Relaxed structures from a DFT study of one H2O molecule in hydrogenated amorphous silicon carbonitride (SiCN:H) with 39% H (modelled as Si36N22C28H54)

They can include metastable forms, forms that only their symmetry keeps from distorting, and reference structures, such as a clean host or a free molecule. Many lattices were held, and may come from another functional. Learned potentials proposed many of the starting structures, and made any amorphous part.

A cell of the film with one added H2O (28 C, 56 H, 22 N, 1 O and 36 Si atoms), relaxed in r2SCAN+rVV10:
143
Lattice="11.5422 -0.4428 -0.017 -0.4551 11.1188 -0.7802 -0.0184 -0.7588 11.5805" pbc="T T T"
H 0.404 0.951 -0.057
Si 1.499 5.247 0.021
Si 5.448 7.422 -0.047
Si 2.522 2.319 0.077
N 11.327 4.27 0.108
H 2.971 7.923 0.191
Si 4.746 4.519 0.255
H 4.448 0.876 0.354
H 7.254 10.381 0.428
H 6.039 8.649 0.545
N 5.63 3.066 0.566
H 1.513 6.557 0.732
Si 11.196 2.682 0.826
C 2.809 4.088 0.812
H 3.016 0.023 0.922
H 9.764 2.298 0.922
C 3.543 0.985 0.961
H 10.705 10.428 1.016
Si 7.713 5.478 1.096
C 5.792 5.926 1.061
H 8.416 7.764 1.428
H 1.364 0.022 1.815
O 7.81 -0.345 2.084
Si 6.256 3.122 2.141
N 7.776 4.015 2.148
H 9.603 6.673 2.076
C 8.523 6.867 2.057
H 7.037 0.26 2.216
H 4.49 9.238 2.162
C 0.483 -0.021 2.45
H 0.15 10.26 2.363
C 0.432 3.152 2.507
Si 2.167 3.846 2.589
H 6.954 9.162 2.605
H 2.9 10.29 2.592
Si 4.038 1.335 2.72
N 5.903 1.586 2.904
H 9.401 0.614 3
Si 5.511 5.8 2.957
H -0.171 3.832 3.12
N 5.185 4.109 3.08
H 10.377 5.006 3.149
H 1.209 5.884 3.183
N 6.609 8.507 3.317
Si 0.118 1.547 3.407
N 3.122 2.668 3.427
Si 4.896 8.627 3.441
N 1.988 5.33 3.546
N 4.322 6.986 3.521
Si 7.769 7.293 3.722
N 3.575 0.076 3.766
N 9.979 0.977 3.765
Si 8.13 4.406 3.875
H -0.05 7.584 4.028
H 7.188 10.382 4.039
C 9.903 5.003 4.138
H 10.511 9.666 4.122
C 6.882 5.79 4.283
Si 4.304 3.396 4.434
Si 3.114 6.221 4.509
Si 6.531 1.629 4.593
H 0.866 1.629 4.68
H 10.398 4.218 4.725
N 9.004 7.685 4.842
N 4.252 9.558 4.783
Si 10.387 6.655 4.897
C 7.897 2.915 4.961
C -0.441 10.269 5.04
Si 9.068 1.352 5.159
H 9.071 8.612 5.237
C 7.575 0.249 5.257
H 0.047 9.335 5.327
Si 4.059 0.099 5.405
C 4.076 4.928 5.426
C 4.966 1.894 5.51
H 0.828 -0.161 5.566
N 2.548 7.393 5.721
Si 5.798 5.655 5.86
H 6.36 8.059 5.944
Si 3.94 8.455 6.132
H 11.179 1.632 6.223
H 1.029 4.504 6.196
H 7.239 0.133 6.296
H 3.009 0.175 6.449
C 5.56 7.465 6.411
C 10.217 1.261 6.63
H 7.881 9.721 6.578
C 11.012 6.658 6.668
Si 7.891 3.47 6.775
Si 1.327 6.857 6.925
H 10.729 7.668 7.011
Si 3.285 4.749 7.057
C 1.475 5.03 7.05
Si 10.691 -0.45 7.225
Si 5.179 2.678 7.179
C 8.733 9.873 7.247
N 9.506 3.962 7.272
C 6.299 4.335 7.262
H 7.779 2.147 7.47
H 5.715 7.558 7.49
C 3.731 9.53 7.642
H 4.453 10.354 7.551
N 3.626 3.197 7.701
H 8.966 8.917 7.729
H 2.735 9.961 7.759
Si 10.002 5.535 7.856
H 7.962 6.782 7.892
H 1.414 -0.289 7.981
Si 10.125 2.459 8.032
H 5.704 1.722 8.194
N 4.069 5.813 8.242
C 0.51 -0.026 8.547
N 8.686 6.405 8.499
N 1.82 7.342 8.538
H -0.136 10.264 8.463
N 0.257 2.869 8.633
H 3.966 8.975 8.553
Si 0.8 4.498 8.712
H 8.853 -0.555 8.814
Si 5.521 5.069 8.913
H 1.423 8.172 8.965
H 3.436 0.929 9.331
Si 3.372 3.322 9.405
C 10.907 5.046 9.362
Si 2.927 6.33 9.445
H 6.243 7.332 9.378
Si 0.947 1.507 9.493
H 8.214 2.421 9.718
C 9.308 2.373 9.707
C 2.806 1.663 9.838
C 2.152 4.675 9.89
H -0.227 6.36 9.908
C 6.352 6.387 9.938
N 4.862 3.915 10.098
Si 8.169 6.231 10.148
H 9.615 1.458 10.229
Si 10.01 3.929 10.572
H 3.846 8.23 10.707
H 8.714 7.401 10.9
C 3.682 7.167 10.952
N 8.546 4.781 11.108
C 0.639 1.248 11.363
H 6.13 1.946 11.352

A cell of the film with one added H2O (28 C, 56 H, 22 N, 1 O and 36 Si atoms), relaxed in r2SCAN+rVV10:
143
Lattice="11.5422 -0.4428 -0.017 -0.4551 11.1188 -0.7802 -0.0184 -0.7588 11.5805" pbc="T T T"
H -0.052 9.691 -0.25
Si 1.499 5.244 0.015
Si 5.452 7.434 -0.044
Si 2.53 2.315 0.07
N 11.326 4.262 0.105
H 2.973 7.915 0.195
Si 4.745 4.525 0.251
H 4.447 0.859 0.356
H 6.056 8.664 0.541
N 5.623 3.072 0.565
H 1.502 6.555 0.726
Si 11.213 2.671 0.812
C 2.813 4.09 0.805
H 3.01 0.022 0.918
H 9.779 2.278 0.924
C 3.542 0.981 0.961
Si 7.708 5.466 1.099
C 5.793 5.931 1.061
H 10.674 10.516 1.06
H 8.415 7.748 1.425
H 1.352 0.073 1.832
Si 6.242 3.111 2.143
H 9.604 6.663 2.081
C 8.523 6.856 2.06
N 7.77 4.003 2.152
H 4.494 9.237 2.165
H 0.136 10.29 2.379
C 0.477 0.017 2.476
C 0.444 3.167 2.495
Si 2.182 3.85 2.582
H 6.938 9.095 2.566
H 2.918 10.282 2.589
Si 4.048 1.329 2.718
H 9.416 1.172 2.9
N 5.885 1.594 2.911
Si 5.504 5.801 2.956
H -0.16 3.865 3.086
N 5.174 4.115 3.074
H 10.366 5.001 3.15
H 1.218 5.886 3.172
N 6.605 8.494 3.32
Si 0.13 1.596 3.432
N 3.118 2.662 3.426
Si 4.885 8.626 3.449
N 1.993 5.331 3.542
N 4.317 6.986 3.525
Si 7.769 7.278 3.729
N 3.566 0.074 3.765
N 9.973 1.093 3.753
Si 8.12 4.399 3.879
H -0.054 7.571 4.028
H 7.217 10.385 4.002
C 9.895 4.994 4.141
H 10.465 9.674 4.111
C 6.875 5.784 4.285
Si 4.304 3.389 4.431
Si 3.112 6.218 4.514
Si 6.519 1.615 4.579
H 0.854 1.651 4.715
H 10.392 4.204 4.721
N 9.004 7.675 4.846
N 4.248 9.557 4.787
Si 10.386 6.642 4.903
C 7.878 2.912 4.965
C 11.075 9.825 5.001
C 7.581 0.241 5.24
Si 9.053 1.372 5.171
H 9.054 8.589 5.272
H 0.016 9.326 5.288
Si 4.05 0.099 5.405
C 4.075 4.923 5.426
H 0.806 -0.171 5.536
C 4.963 1.885 5.516
N 2.548 7.388 5.728
Si 5.792 5.653 5.862
H 6.356 8.058 5.941
Si 3.934 8.456 6.141
H 11.171 1.633 6.224
H 1.032 4.484 6.184
H 7.234 0.089 6.271
H 2.994 0.169 6.443
C 5.558 7.465 6.411
C 10.212 1.253 6.628
H 7.891 9.712 6.603
C 11.012 6.652 6.672
Si 7.88 3.468 6.779
Si 1.329 6.851 6.932
C 1.47 5.019 7.037
H 10.732 7.662 7.016
Si 3.281 4.747 7.055
Si 10.7 -0.455 7.227
Si 5.176 2.674 7.182
N 9.498 3.956 7.274
C 6.294 4.337 7.265
C 8.75 9.867 7.263
H 7.769 2.143 7.471
H 5.717 7.56 7.488
H 4.425 10.37 7.548
C 3.722 9.531 7.648
N 3.624 3.197 7.701
H 8.991 8.914 7.745
H 2.715 9.93 7.78
H 1.444 -0.218 7.91
Si 10.005 5.526 7.855
H 7.975 6.792 7.899
Si 10.125 2.452 8.031
H 5.701 1.726 8.204
N 4.061 5.819 8.238
H -0.031 10.248 8.412
C 0.544 -0.018 8.51
N 8.696 6.407 8.506
N 1.816 7.346 8.538
N 0.257 2.864 8.626
H 3.977 8.98 8.556
Si 0.802 4.492 8.704
H 8.873 -0.562 8.833
Si 5.512 5.076 8.911
H 1.203 7.973 9.06
H 3.447 0.928 9.326
Si 3.374 3.323 9.405
C 10.908 5.033 9.359
Si 2.918 6.335 9.442
H 6.257 7.34 9.381
Si 0.959 1.501 9.48
H 8.215 2.404 9.72
C 9.309 2.36 9.706
C 2.817 1.662 9.834
C 2.15 4.671 9.887
H -0.225 6.345 9.908
C 6.352 6.392 9.938
N 4.862 3.923 10.096
Si 8.162 6.204 10.144
H 9.622 1.445 10.223
H 10.388 8.017 10.332
O -0.224 8.74 10.393
Si 10.012 3.917 10.567
H 3.833 8.229 10.708
H 8.724 7.375 10.902
C 3.684 7.165 10.955
N 8.545 4.768 11.11
C 0.647 1.24 11.349
H 6.096 1.912 11.354
H 0.399 0.178 11.48

A cell of the film with one added H2O (28 C, 56 H, 22 N, 1 O and 36 Si atoms), relaxed in r2SCAN+rVV10:
143
Lattice="11.5422 -0.4428 -0.017 -0.4551 11.1188 -0.7802 -0.0184 -0.7588 11.5805" pbc="T T T"
H 0.431 0.95 -0.069
Si 1.506 5.247 0.018
Si 5.46 7.438 -0.041
Si 2.537 2.316 0.08
N 11.331 4.268 0.103
H 2.969 7.98 0.173
Si 4.749 4.525 0.257
H 4.433 0.831 0.378
H 6.062 8.665 0.549
N 5.62 3.069 0.57
H 1.515 6.557 0.717
Si 11.215 2.682 0.814
C 2.817 4.092 0.811
H 9.782 2.287 0.92
H 2.978 0.027 0.956
C 3.528 0.977 0.979
Si 7.712 5.465 1.099
C 5.796 5.933 1.064
H 8.423 7.746 1.425
H 11.132 -0.51 1.623
H 1.341 -0.097 1.904
Si 6.239 3.11 2.148
H 9.608 6.66 2.079
C 8.527 6.854 2.061
N 7.768 4.002 2.154
H 4.532 9.274 2.178
O 1.876 8.605 2.343
H -0.196 10.26 2.277
C 0.379 0.004 2.399
H 2.471 7.837 2.407
C 0.445 3.167 2.498
Si 2.183 3.848 2.588
H 6.948 9.094 2.575
Si 4.04 1.318 2.736
H 2.747 10.306 2.653
H 9.381 1.125 2.895
N 5.882 1.596 2.92
Si 5.507 5.806 2.956
H 1.168 8.432 2.986
H -0.162 3.852 3.101
N 5.173 4.121 3.077
H 10.365 5.002 3.146
H 1.157 5.835 3.259
N 6.617 8.498 3.333
Si 0.108 1.566 3.387
N 3.119 2.668 3.434
N 4.308 6.999 3.512
Si 4.897 8.649 3.455
N 1.996 5.334 3.552
N 9.956 1.09 3.739
Si 7.776 7.279 3.728
N 3.58 0.069 3.786
Si 8.118 4.399 3.878
H -0.046 7.553 4.037
H 7.219 10.388 4.015
C 9.899 4.993 4.139
H 10.505 9.649 4.122
C 6.877 5.788 4.288
Si 4.308 3.39 4.435
Si 3.122 6.218 4.527
Si 6.522 1.617 4.583
H 0.847 1.582 4.663
H 10.392 4.199 4.716
N 9.018 7.677 4.838
N 4.271 9.564 4.809
Si 10.382 6.634 4.913
C 7.883 2.916 4.968
C -0.43 10.256 5.03
C 7.583 0.247 5.249
Si 9.057 1.374 5.166
H 9.045 8.573 5.304
H 0.039 9.316 5.329
Si 4.06 0.102 5.415
C 4.085 4.928 5.432
H 0.848 -0.193 5.541
C 4.971 1.891 5.524
N 2.55 7.397 5.728
Si 5.802 5.651 5.869
H 6.364 8.058 5.95
Si 3.949 8.458 6.147
H 11.186 1.638 6.209
H 1.038 4.506 6.195
H 7.235 0.101 6.28
C 5.567 7.462 6.419
H 3.017 0.17 6.469
C 10.229 1.257 6.616
H 7.894 9.729 6.566
C 11.016 6.653 6.674
Si 7.889 3.467 6.78
Si 1.333 6.857 6.935
H 10.729 7.661 7.015
Si 3.293 4.749 7.063
C 1.482 5.031 7.051
Si 10.709 -0.452 7.215
Si 5.185 2.675 7.188
C 8.749 9.871 7.233
N 9.51 3.955 7.269
C 6.304 4.336 7.271
H 7.782 2.142 7.471
H 5.724 7.555 7.497
H 4.458 10.347 7.574
N 3.631 3.198 7.705
H 8.975 8.914 7.716
C 3.737 9.522 7.663
H 2.741 9.952 7.782
Si 10.003 5.526 7.86
H 7.954 6.758 7.895
H 1.433 -0.286 7.97
Si 10.136 2.452 8.026
H 5.709 1.727 8.21
N 4.075 5.817 8.245
H -0.116 10.262 8.45
C 0.527 -0.026 8.536
N 8.687 6.396 8.5
N 1.82 7.339 8.546
N 0.267 2.865 8.626
H 3.974 8.965 8.571
Si 0.807 4.495 8.712
H 8.872 -0.558 8.803
Si 5.527 5.075 8.921
H 1.43 8.171 8.975
H 3.458 0.933 9.332
Si 3.381 3.323 9.409
C 10.91 5.039 9.362
H 6.261 7.339 9.386
Si 0.965 1.506 9.487
Si 2.935 6.331 9.452
H 8.224 2.403 9.714
C 9.318 2.362 9.702
C 2.822 1.662 9.84
C 2.158 4.674 9.889
H -0.226 6.353 9.91
C 6.362 6.392 9.944
N 4.868 3.921 10.101
H 9.631 1.448 10.222
Si 8.179 6.224 10.153
Si 10.012 3.921 10.569
H 3.876 8.233 10.679
C 3.695 7.179 10.949
H 8.748 7.38 10.904
N 8.546 4.766 11.111
C 0.654 1.25 11.353
H 6.098 1.912 11.36

A cell of the film with one added H2O (28 C, 56 H, 22 N, 1 O and 36 Si atoms), relaxed in r2SCAN+rVV10:
143
Lattice="11.5422 -0.4428 -0.017 -0.4551 11.1188 -0.7802 -0.0184 -0.7588 11.5805" pbc="T T T"
O 0.516 8.793 -0.3
Si 5.468 7.437 -0.053
Si 1.506 5.23 0.005
Si 2.534 2.315 0.069
N 11.333 4.271 0.097
Si 4.754 4.529 0.245
H 3 7.913 0.2
H 0.739 8.006 0.225
H 0.051 9.382 0.311
H 4.446 0.857 0.355
H 6.071 8.665 0.537
N 5.625 3.073 0.561
H 1.525 6.534 0.746
Si 11.212 2.683 0.812
C 2.817 4.091 0.803
H 3.004 0.021 0.913
H 9.779 2.294 0.92
C 3.54 0.98 0.958
H 10.694 10.558 1.038
Si 7.716 5.469 1.091
C 5.801 5.933 1.055
H 8.426 7.749 1.415
H 1.374 0.095 1.868
Si 6.244 3.115 2.139
N 7.773 4.006 2.148
H 9.609 6.662 2.079
C 8.529 6.859 2.055
H 4.498 9.245 2.161
H 0.112 10.326 2.393
C 0.48 0.052 2.483
C 0.442 3.188 2.495
Si 2.184 3.858 2.581
H 6.946 9.105 2.566
H 2.915 10.287 2.586
Si 4.047 1.331 2.714
H 9.409 1.184 2.901
N 5.883 1.598 2.907
Si 5.509 5.806 2.95
H -0.159 3.894 3.079
N 5.175 4.119 3.069
H 10.364 5.005 3.142
H 1.204 5.882 3.194
N 6.611 8.501 3.315
Si 0.123 1.623 3.438
N 3.117 2.667 3.422
Si 4.891 8.632 3.443
N 1.997 5.339 3.54
N 4.322 6.992 3.519
Si 7.774 7.284 3.722
N 3.564 0.078 3.764
N 9.967 1.107 3.753
Si 8.121 4.404 3.874
H -0.046 7.571 4.019
H 7.219 10.393 3.994
C 9.898 4.999 4.135
H 10.473 9.683 4.115
C 6.878 5.79 4.279
Si 4.305 3.394 4.426
Si 3.118 6.226 4.511
Si 6.517 1.619 4.574
H 0.845 1.678 4.723
H 10.395 4.209 4.714
N 9.014 7.683 4.831
N 4.253 9.562 4.783
Si 10.391 6.647 4.895
C 7.876 2.917 4.961
C 11.083 9.833 5.006
C 7.577 0.246 5.237
Si 9.048 1.378 5.172
H 9.042 8.579 5.296
H 0.026 9.334 5.29
Si 4.051 0.103 5.402
C 4.078 4.929 5.422
H 0.811 -0.158 5.545
C 4.962 1.889 5.512
N 2.552 7.395 5.724
Si 5.796 5.656 5.857
H 6.361 8.061 5.936
Si 3.941 8.461 6.137
H 11.168 1.631 6.223
H 1.036 4.493 6.182
H 7.226 0.087 6.265
H 2.997 0.17 6.443
C 5.563 7.468 6.407
C 10.209 1.254 6.628
H 7.88 9.718 6.583
C 11.015 6.655 6.665
Si 7.88 3.47 6.774
Si 1.332 6.857 6.927
C 1.475 5.027 7.035
H 10.729 7.664 7.01
Si 3.285 4.753 7.052
Si 10.69 -0.455 7.226
Si 5.176 2.678 7.178
C 8.735 9.865 7.248
N 9.5 3.954 7.26
C 6.295 4.339 7.261
H 7.768 2.145 7.466
H 5.723 7.563 7.484
H 4.438 10.374 7.544
C 3.733 9.537 7.645
N 3.624 3.201 7.697
H 8.966 8.909 7.731
Si 10 5.527 7.845
H 2.728 9.941 7.778
H 7.954 6.764 7.884
H 1.423 -0.271 7.954
Si 10.125 2.457 8.027
H 5.7 1.728 8.199
N 4.067 5.821 8.235
H -0.1 10.257 8.445
C 0.52 -0.025 8.532
N 8.686 6.398 8.488
N 1.827 7.351 8.533
N 0.259 2.868 8.623
H 3.987 8.986 8.553
Si 0.802 4.501 8.7
H 8.856 -0.565 8.818
Si 5.521 5.08 8.908
H 1.242 7.987 9.071
H 3.443 0.933 9.322
C 10.906 5.04 9.347
Si 3.376 3.327 9.4
Si 2.929 6.341 9.441
H 6.261 7.341 9.377
Si 0.955 1.507 9.48
H 8.218 2.411 9.719
C 9.311 2.367 9.703
C 2.813 1.666 9.83
C 2.152 4.679 9.883
H -0.255 6.369 9.888
C 6.364 6.392 9.931
N 4.865 3.924 10.09
Si 8.181 6.231 10.141
H 9.625 1.452 10.22
Si 10.012 3.928 10.558
H 3.834 8.23 10.713
H 8.738 7.392 10.892
C 3.701 7.162 10.954
N 8.552 4.776 11.105
C 0.648 1.245 11.353
H 6.1 1.912 11.351
H 0.401 0.186 11.504

A cell of the film with one added H2O (28 C, 56 H, 22 N, 1 O and 36 Si atoms), relaxed in r2SCAN+rVV10:
143
Lattice="11.5422 -0.4428 -0.017 -0.4551 11.1188 -0.7802 -0.0184 -0.7588 11.5805" pbc="T T T"
H -0.092 9.68 -0.357
Si 5.503 7.459 -0.092
Si 2.58 2.339 0.022
Si 1.55 5.269 -0.033
N -0.165 4.729 0.074
H 3.024 7.939 0.149
Si 4.796 4.549 0.204
H 4.495 0.882 0.311
N 5.674 3.096 0.518
H 6.108 8.688 0.493
H 1.552 6.58 0.678
Si 11.263 2.695 0.762
C 2.863 4.115 0.758
H 3.056 0.047 0.874
C 3.591 1.006 0.915
H 9.83 2.303 0.872
C 5.845 5.956 1.013
H 10.713 10.545 0.991
Si 7.759 5.489 1.052
H 8.466 7.772 1.377
H 1.394 0.079 1.776
H 9.655 6.687 2.034
C 8.575 6.88 2.012
Si 6.293 3.135 2.095
N 7.821 4.027 2.105
H 4.547 9.264 2.118
H 0.157 10.306 2.316
C 0.514 0.036 2.414
C 0.494 3.189 2.446
Si 2.231 3.874 2.535
H 6.993 9.127 2.526
H 2.972 10.306 2.545
Si 4.097 1.354 2.671
H 9.459 1.185 2.849
N 5.935 1.618 2.864
Si 5.555 5.826 2.908
H -0.111 3.885 3.038
N 5.225 4.14 3.026
H 10.419 5.026 3.103
H 1.269 5.911 3.124
N 6.658 8.521 3.273
Si 0.176 1.613 3.375
N 3.168 2.688 3.38
Si 4.938 8.652 3.401
N 2.043 5.356 3.495
N 4.369 7.012 3.476
N 3.615 0.099 3.72
N 10.02 1.111 3.701
Si 7.821 7.303 3.681
Si 8.171 4.425 3.831
H -0.001 7.595 3.982
H 7.262 10.407 3.97
C 9.947 5.019 4.094
H 10.516 9.695 4.06
C 6.926 5.809 4.237
Si 4.355 3.415 4.383
Si 6.57 1.64 4.532
Si 3.163 6.244 4.466
H 0.903 1.662 4.657
H 10.443 4.229 4.674
N 4.3 9.583 4.74
N 9.056 7.7 4.798
C 7.929 2.937 4.917
Si 10.438 6.668 4.856
C -0.414 10.292 4.966
Si 9.104 1.397 5.121
C 7.63 0.269 5.198
H 9.104 8.613 5.226
H 0.067 9.35 5.24
Si 4.102 0.125 5.359
C 4.126 4.949 5.378
H 0.86 -0.15 5.48
C 5.014 1.911 5.469
N 2.6 7.414 5.68
Si 5.843 5.679 5.814
H 6.408 8.084 5.893
H 1.083 4.511 6.136
Si 3.986 8.481 6.093
H 7.284 0.128 6.231
H 11.224 1.664 6.171
H 3.047 0.194 6.398
C 5.61 7.49 6.363
C 10.266 1.282 6.576
C 11.063 6.679 6.626
H 7.943 9.752 6.556
Si 7.932 3.494 6.731
Si 1.381 6.877 6.884
Si 3.332 4.773 7.007
C 1.521 5.046 6.99
H 10.785 7.69 6.969
Si 5.227 2.7 7.135
Si 10.755 -0.426 7.173
N 9.548 3.984 7.226
C 6.345 4.363 7.217
C 8.807 9.895 7.212
H 7.822 2.17 7.423
H 5.769 7.585 7.441
C 3.773 9.556 7.6
N 3.676 3.224 7.654
H 9.046 8.935 7.68
H 2.766 9.955 7.733
Si 10.057 5.553 7.81
H 1.501 -0.179 7.851
H 8.032 6.828 7.859
Si 10.178 2.479 7.981
H 5.753 1.752 8.156
N 4.112 5.845 8.19
H 4.93 -0.722 8.28
H 0.032 10.273 8.351
C 0.602 0.011 8.454
N 8.753 6.439 8.465
N 1.867 7.372 8.491
H 4.029 9.006 8.508
N 0.309 2.89 8.577
Si 0.854 4.517 8.657
H 8.94 -0.542 8.793
Si 5.563 5.101 8.863
H 1.25 7.998 9.01
H 3.499 0.954 9.279
C 10.96 5.058 9.312
H 6.31 7.364 9.334
Si 1.011 1.527 9.43
Si 3.425 3.349 9.358
Si 2.969 6.361 9.395
H 8.267 2.428 9.671
C 9.361 2.385 9.656
C 2.869 1.688 9.786
C 2.201 4.697 9.839
H -0.174 6.37 9.861
C 6.402 6.415 9.89
N 4.913 3.948 10.048
Si 8.211 6.228 10.101
H 9.675 1.47 10.172
H 10.385 8.049 10.168
O -0.233 8.78 10.273
Si 10.064 3.941 10.518
H 3.884 8.255 10.663
C 3.734 7.19 10.909
H 8.762 7.4 10.863
N 8.597 4.791 11.063
C 0.698 1.264 11.298
H 6.146 1.935 11.307
H 0.45 0.203 11.429

A cell of the film with one added H2O (28 C, 56 H, 22 N, 1 O and 36 Si atoms), relaxed in r2SCAN+rVV10:
143
Lattice="11.5422 -0.4428 -0.017 -0.4551 11.1188 -0.7802 -0.0184 -0.7588 11.5805" pbc="T T T"
C 0.685 2.066 -0.121
H 0.425 1.009 0.018
Si 1.521 5.249 0.028
Si 5.488 7.418 -0.036
Si 2.542 2.324 0.09
N 11.338 4.305 0.141
H 3.011 7.899 0.223
H 4.473 0.862 0.343
Si 4.763 4.514 0.254
H 6.098 8.65 0.537
N 5.649 3.066 0.565
H 1.551 6.564 0.726
C 2.846 4.095 0.813
H 3.029 0.029 0.909
Si 11.218 2.736 0.896
C 3.57 0.984 0.951
H 9.787 2.336 0.985
Si 7.737 5.468 1.097
C 5.823 5.918 1.063
H 10.788 10.478 1.076
H 8.467 7.738 1.427
H 1.451 0.04 1.947
Si 6.275 3.112 2.138
N 7.803 3.999 2.145
H 9.638 6.636 2.08
C 8.56 6.844 2.062
H 4.538 9.222 2.162
C 0.543 0.023 2.542
H 0.164 10.313 2.473
C 0.471 3.207 2.564
Si 2.219 3.859 2.599
H 6.992 9.075 2.556
H 2.936 10.278 2.58
Si 4.084 1.325 2.707
H 9.461 1.109 2.913
N 5.914 1.594 2.899
Si 5.545 5.79 2.959
N 5.204 4.107 3.077
H -0.091 3.89 3.207
H 10.415 4.994 3.159
H 1.281 5.906 3.182
N 6.657 8.487 3.318
N 3.148 2.65 3.423
Si 4.94 8.616 3.443
Si 0.173 1.609 3.467
N 4.371 6.981 3.538
N 2.05 5.346 3.555
Si 7.817 7.266 3.728
N 3.63 0.058 3.756
N 10.012 1.096 3.773
Si 8.16 4.397 3.871
H 7.247 10.399 3.954
C 9.936 4.992 4.146
H 0.006 7.577 4.054
H 10.476 9.917 4.238
C 6.918 5.77 4.282
Si 4.333 3.374 4.43
Si 3.175 6.213 4.537
Si 6.546 1.621 4.562
H 10.423 4.202 4.734
H 0.872 1.671 4.767
N 9.058 7.673 4.831
N 4.318 9.551 4.791
Si 10.435 6.638 4.912
C 7.896 2.921 4.962
C 7.6 0.249 5.201
Si 9.064 1.389 5.166
H 9.118 8.596 5.232
C 11.037 9.909 5.177
Si 4.12 0.088 5.387
C 4.113 4.897 5.434
H -0.104 9.356 5.352
C 4.994 1.87 5.513
H 0.801 -0.09 5.826
N 2.655 7.378 5.768
Si 5.836 5.604 5.859
H 6.466 7.972 5.965
Si 4.066 8.432 6.142
H 7.244 0.088 6.225
H 1.037 4.546 6.19
H 11.16 1.559 6.287
H 7.71 9.575 6.265
H 3.044 0.172 6.417
C 5.644 7.396 6.409
H 1.629 10.144 6.48
C 10.159 1.272 6.66
C 11.043 6.656 6.686
Si 7.897 3.463 6.78
Si 1.376 6.911 6.948
C 1.495 5.056 7.049
H 10.751 7.669 7.01
Si 3.298 4.739 7.06
O 1.364 9.47 7.127
C 8.409 9.844 7.055
Si 5.189 2.654 7.185
Si 10.474 -0.442 7.322
N 9.502 3.977 7.282
C 6.307 4.304 7.274
H 7.79 2.135 7.468
H 5.781 7.48 7.489
N 3.629 3.176 7.696
H 8.619 8.953 7.658
C 4.184 9.551 7.652
H 5.256 9.785 7.708
H 2.07 9.432 7.786
Si 10.015 5.547 7.861
H 7.966 6.77 7.891
Si 10.107 2.48 8.051
H 5.702 1.694 8.203
H 4.128 -0.606 8.342
N 4.086 5.797 8.251
H -0.146 10.242 8.394
H 8.353 -0.549 8.487
N 8.7 6.421 8.503
N 0.24 2.886 8.645
N 1.88 7.341 8.593
H 3.904 9.073 8.596
Si 0.812 4.509 8.704
Si 5.528 5.037 8.921
C 11.359 -0.366 8.964
H 1.242 7.934 9.117
H 3.391 0.886 9.323
Si 3.355 3.277 9.398
C 10.925 5.06 9.369
H 6.235 7.301 9.375
Si 2.961 6.293 9.475
Si 0.844 1.519 9.564
H 10.539 -0.316 9.7
C 9.293 2.41 9.73
H 8.202 2.496 9.742
C 2.74 1.61 9.818
C 2.16 4.646 9.894
H -0.219 6.375 9.92
C 6.363 6.361 9.939
N 4.853 3.874 10.092
Si 8.181 6.239 10.149
H 9.564 1.492 10.262
Si 10.029 3.951 10.587
H 3.866 8.198 10.715
H 8.714 7.412 10.902
C 3.717 7.137 10.98
N 8.566 4.797 11.115
H 6.126 1.917 11.351
